Relaxed structures: PdSiS3

A uniaxial stress strained PdSiS3 along [010]. Positive strain is tensile. Indices refer to the conventional cell of the ordered crystal (C2/m). The atoms and the rest of the lattice relaxed, so that the only stress is the imposed one.

PdSiS3 (C2/m), relaxed in LDA (SIESTA):
{"group": "C2/m", "cell": {"a": 13.654, "b": 3.392, "c": 8.659, "beta": 105.37}, "sites": [["Pd", "4i", 0.11, 0, 0.4699], ["S", "4i", 0.0728, 0.5, 0.2822], ["S", "4i", 0.1304, 0, 0.9704], ["S", "4i", 0.1827, 0.5, 0.6471], ["Si", "4i", 0.0893, 0.5, 0.8109]]}

PdSiS3 (C2/m), -0.75% uniaxial strain along [010], relaxed in r2SCAN+rVV10 (our DFT code):
{"group": "C2/m", "cell": {"a": 14.02, "b": 3.377, "c": 9.118, "beta": 106.79}, "sites": [["Pd", "4i", 0.1103, 0, 0.4741], ["S", "4i", 0.0737, 0.5, 0.2903], ["S", "4i", 0.126, 0, 0.9552], ["S", "4i", 0.1751, 0.5, 0.6516], ["Si", "4i", 0.0845, 0.5, 0.804]]}

PdSiS3 (C2/m), -0.75% uniaxial strain along [010], relaxed in rVV10 (our DFT code):
{"group": "C2/m", "cell": {"a": 14.165, "b": 3.427, "c": 9.111, "beta": 107.01}, "sites": [["Pd", "4i", 0.1111, 0, 0.4732], ["S", "4i", 0.0734, 0.5, 0.286], ["S", "4i", 0.1274, 0, 0.9616], ["S", "4i", 0.1764, 0.5, 0.6545], ["Si", "4i", 0.0856, 0.5, 0.8085]]}

PdSiS3 (C2/m), -0.75% uniaxial strain along [010], relaxed in LDA (SIESTA):
{"group": "C2/m", "cell": {"a": 13.664, "b": 3.367, "c": 8.693, "beta": 105.28}, "sites": [["Pd", "4i", 0.11, 0, 0.4704], ["S", "4i", 0.0725, 0.5, 0.2824], ["S", "4i", 0.1302, 0, 0.9707], ["S", "4i", 0.1831, 0.5, 0.6479], ["Si", "4i", 0.0894, 0.5, 0.8108]]}

PdSiS3 (C2/m), -1.5% uniaxial strain along [010], relaxed in r2SCAN+rVV10 (our DFT code):
{"group": "C2/m", "cell": {"a": 14.026, "b": 3.352, "c": 9.155, "beta": 106.79}, "sites": [["Pd", "4i", 0.1103, 0, 0.4748], ["S", "4i", 0.0737, 0.5, 0.2905], ["S", "4i", 0.1259, 0, 0.9557], ["S", "4i", 0.1754, 0.5, 0.6528], ["Si", "4i", 0.0844, 0.5, 0.8041]]}

PdSiS3 (C2/m), -1.5% uniaxial strain along [010], relaxed in rVV10 (our DFT code):
{"group": "C2/m", "cell": {"a": 14.169, "b": 3.401, "c": 9.151, "beta": 107.05}, "sites": [["Pd", "4i", 0.1112, 0, 0.4742], ["S", "4i", 0.0737, 0.5, 0.2866], ["S", "4i", 0.127, 0, 0.9621], ["S", "4i", 0.1766, 0.5, 0.6561], ["Si", "4i", 0.0853, 0.5, 0.8087]]}

PdSiS3 (C2/m), -1.5% uniaxial strain along [010], relaxed in LDA (SIESTA):
{"group": "C2/m", "cell": {"a": 13.668, "b": 3.341, "c": 8.731, "beta": 105.23}, "sites": [["Pd", "4i", 0.11, 0, 0.4711], ["S", "4i", 0.0724, 0.5, 0.2826], ["S", "4i", 0.1301, 0, 0.9709], ["S", "4i", 0.1835, 0.5, 0.649], ["Si", "4i", 0.0894, 0.5, 0.8107]]}

PdSiS3 (C2/m), -2.25% uniaxial strain along [010], relaxed in r2SCAN+rVV10 (our DFT code):
{"group": "C2/m", "cell": {"a": 14.029, "b": 3.326, "c": 9.193, "beta": 106.82}, "sites": [["Pd", "4i", 0.1104, 0, 0.4756], ["S", "4i", 0.0738, 0.5, 0.2908], ["S", "4i", 0.1257, 0, 0.9562], ["S", "4i", 0.1757, 0.5, 0.6541], ["Si", "4i", 0.0843, 0.5, 0.8043]]}

PdSiS3 (C2/m), -2.25% uniaxial strain along [010], relaxed in rVV10 (our DFT code):
{"group": "C2/m", "cell": {"a": 14.168, "b": 3.375, "c": 9.196, "beta": 107.1}, "sites": [["Pd", "4i", 0.1113, 0, 0.475], ["S", "4i", 0.0738, 0.5, 0.287], ["S", "4i", 0.1269, 0, 0.9623], ["S", "4i", 0.1768, 0.5, 0.6574], ["Si", "4i", 0.0852, 0.5, 0.8087]]}

PdSiS3 (C2/m), -2.25% uniaxial strain along [010], relaxed in LDA (SIESTA):
{"group": "C2/m", "cell": {"a": 13.671, "b": 3.316, "c": 8.77, "beta": 105.19}, "sites": [["Pd", "4i", 0.11, 0, 0.4717], ["S", "4i", 0.0724, 0.5, 0.2828], ["S", "4i", 0.13, 0, 0.9712], ["S", "4i", 0.1837, 0.5, 0.6501], ["Si", "4i", 0.0894, 0.5, 0.8107]]}

PdSiS3 (C2/m), -2.25% uniaxial strain along [010], other dimensions held, relaxed in r2SCAN+rVV10 (our DFT code):
{"group": "C2/m", "cell": {"a": 14.012, "b": 3.326, "c": 9.082, "beta": 106.81}, "sites": [["Pd", "4i", 0.1104, 0, 0.4751], ["S", "4i", 0.0727, 0.5, 0.2886], ["S", "4i", 0.1267, 0, 0.9607], ["S", "4i", 0.1769, 0.5, 0.6552], ["Si", "4i", 0.0856, 0.5, 0.8071]]}

PdSiS3 (C2/m), -2.25% uniaxial strain along [010], other dimensions held, relaxed in rVV10 (our DFT code):
{"group": "C2/m", "cell": {"a": 14.158, "b": 3.375, "c": 9.07, "beta": 106.96}, "sites": [["Pd", "4i", 0.1111, 0, 0.4738], ["S", "4i", 0.0723, 0.5, 0.2841], ["S", "4i", 0.1281, 0, 0.9668], ["S", "4i", 0.1781, 0.5, 0.6576], ["Si", "4i", 0.0866, 0.5, 0.8114]]}

PdSiS3 (C2/m), -2.25% uniaxial strain along [010], other dimensions held, relaxed in LDA (SIESTA):
{"group": "C2/m", "cell": {"a": 13.651, "b": 3.316, "c": 8.66, "beta": 105.34}, "sites": [["Pd", "4i", 0.11, 0, 0.4728], ["S", "4i", 0.0708, 0.5, 0.2822], ["S", "4i", 0.1307, 0, 0.9764], ["S", "4i", 0.186, 0.5, 0.6523], ["Si", "4i", 0.0913, 0.5, 0.8138]]}
